Relaxed crystal structures

Ge5Se4S (C2/m), relaxed in r2SCAN:
{"group": "C2/m", "cell": {"a": 13.07, "b": 3.947, "c": 9.663, "beta": 119.5}, "sites": [["Ge", "2a", 0, 0, 0], ["Ge", "4i", 0.1965, 0, 0.7944], ["Ge", "4i", 0.4025, 0, 0.5953], ["Se", "4i", 0.1983, 0, 0.3027], ["Se", "4i", 0.3979, 0, 0.0983], ["S", "2c", 0, 0, 0.5]]}

Ge2SeS (P21/m), relaxed in r2SCAN:
{"group": "P2_1/m", "cell": {"a": 4.626, "b": 3.696, "c": 10.964, "beta": 90.57}, "sites": [["Ge", "2e", 0.1159, 0.25, 0.3631], ["Ge", "2e", 0.3587, 0.25, 0.8811], ["Se", "2e", 0.5119, 0.25, 0.6564], ["S", "2e", 0.9817, 0.25, 0.1485]]}

Nd2GeS (C2/c), relaxed in r2SCAN:
{"group": "C2/c", "cell": {"a": 8.411, "b": 16.761, "c": 7.281, "beta": 125.07}, "sites": [["Nd", "8f", 0.2492, 0.0627, 0.2501], ["Nd", "8f", 0.2499, 0.1877, 0.7501], ["Ge", "4e", 0, 0.4365, 0.25], ["Ge", "4e", 0, 0.6883, 0.25], ["S", "4e", 0, 0.1868, 0.25], ["S", "4e", 0, 0.9382, 0.25]]}

Ge4SeS3 (P-1), relaxed in r2SCAN:
{"group": "P-1", "cell": {"a": 5.862, "b": 5.862, "c": 11.5, "alpha": 101.46, "beta": 101.11, "gamma": 103.21}, "sites": [["Ge", "2i", 0.1138, 0.2563, 0.1215], ["Ge", "2i", 0.2482, 0.6225, 0.6333], ["Ge", "2i", 0.237, 0.863, 0.3669], ["Ge", "2i", 0.38, 0.245, 0.8746], ["Se", "2i", 0.2995, 0.2953, 0.3478], ["S", "2i", 0.1948, 0.2171, 0.6607], ["S", "2i", 0.2101, 0.6939, 0.152], ["S", "2i", 0.2936, 0.8091, 0.8485]]}

PbGe3S4 (Pm), relaxed in r2SCAN:
{"group": "Pm", "cell": {"a": 4.506, "b": 3.729, "c": 10.951, "beta": 90.19}, "sites": [["Pb", "1a", 0, 0, 0], ["Ge", "1a", 0.23, 0, 0.4998], ["Ge", "1b", 0.523, 0.5, 0.7378], ["Ge", "1b", 0.736, 0.5, 0.2566], ["S", "1a", 0.3916, 0, 0.28], ["S", "1a", 0.8738, 0, 0.7519], ["S", "1b", 0.4298, 0.5, 0.9536], ["S", "1b", 0.8837, 0.5, 0.4652]]}

Pb3GeS4 (Pm), relaxed in r2SCAN:
{"group": "Pm", "cell": {"a": 4.368, "b": 4.053, "c": 11.587, "beta": 90.69}, "sites": [["Pb", "1a", 0, 0, 0], ["Pb", "1a", 0.2354, 0, 0.5155], ["Ge", "1b", 0.5122, 0.5, 0.7591], ["Pb", "1b", 0.7317, 0.5, 0.2573], ["S", "1a", 0.2978, 0, 0.2745], ["S", "1a", 0.8561, 0, 0.7681], ["S", "1b", 0.4238, 0.5, 0.9622], ["S", "1b", 0.7996, 0.5, 0.4859]]}

Ge3Se2S (C2/m), relaxed in r2SCAN:
{"group": "C2/m", "cell": {"a": 6.788, "b": 11.805, "c": 6.798, "beta": 109.53}, "sites": [["Ge", "4i", 0.2469, 0, 0.7544], ["Ge", "8j", 0.2504, 0.1699, 0.2622], ["Se", "2a", 0, 0, 0], ["Se", "2d", 0, 0.5, 0.5], ["Se", "4g", 0, 0.3372, 0], ["S", "4h", 0, 0.172, 0.5]]}

Ge2AsS2 (C2/m), relaxed in r2SCAN:
{"group": "C2/m", "cell": {"a": 19.816, "b": 3.48, "c": 7.301, "beta": 97.86}, "sites": [["Ge", "4i", 0.1087, 0, 0.3661], ["Ge", "4i", 0.3389, 0, 0.1066], ["As", "4i", 0.2383, 0, 0.3853], ["S", "4i", 0.0968, 0, 0.7426], ["S", "4i", 0.4224, 0, 0.8361]]}

HgGeS (P21/m), relaxed in r2SCAN:
{"group": "P2_1/m", "cell": {"a": 5.65, "b": 3.508, "c": 8.223, "beta": 108.48}, "sites": [["Hg", "2e", 0.226, 0.25, 0.464], ["Ge", "2e", 0.7401, 0.25, 0.8749], ["S", "2e", 0.1971, 0.25, 0.9138]]}

RbGeS2 (Pnma), relaxed in r2SCAN:
{"group": "Pnma", "cell": {"a": 9.23, "b": 6.767, "c": 14.94}, "sites": [["Rb", "4c", 0.024, 0.25, 0.1333], ["Rb", "4c", 0.311, 0.25, 0.8228], ["Ge", "4c", 0.2339, 0.25, 0.5804], ["Ge", "4c", 0.4113, 0.25, 0.0479], ["S", "4c", -0.0344, 0.25, 0.9046], ["S", "4c", 0.1684, 0.25, 0.4366], ["S", "8d", 0.1322, 0.5045, 0.6569]]}
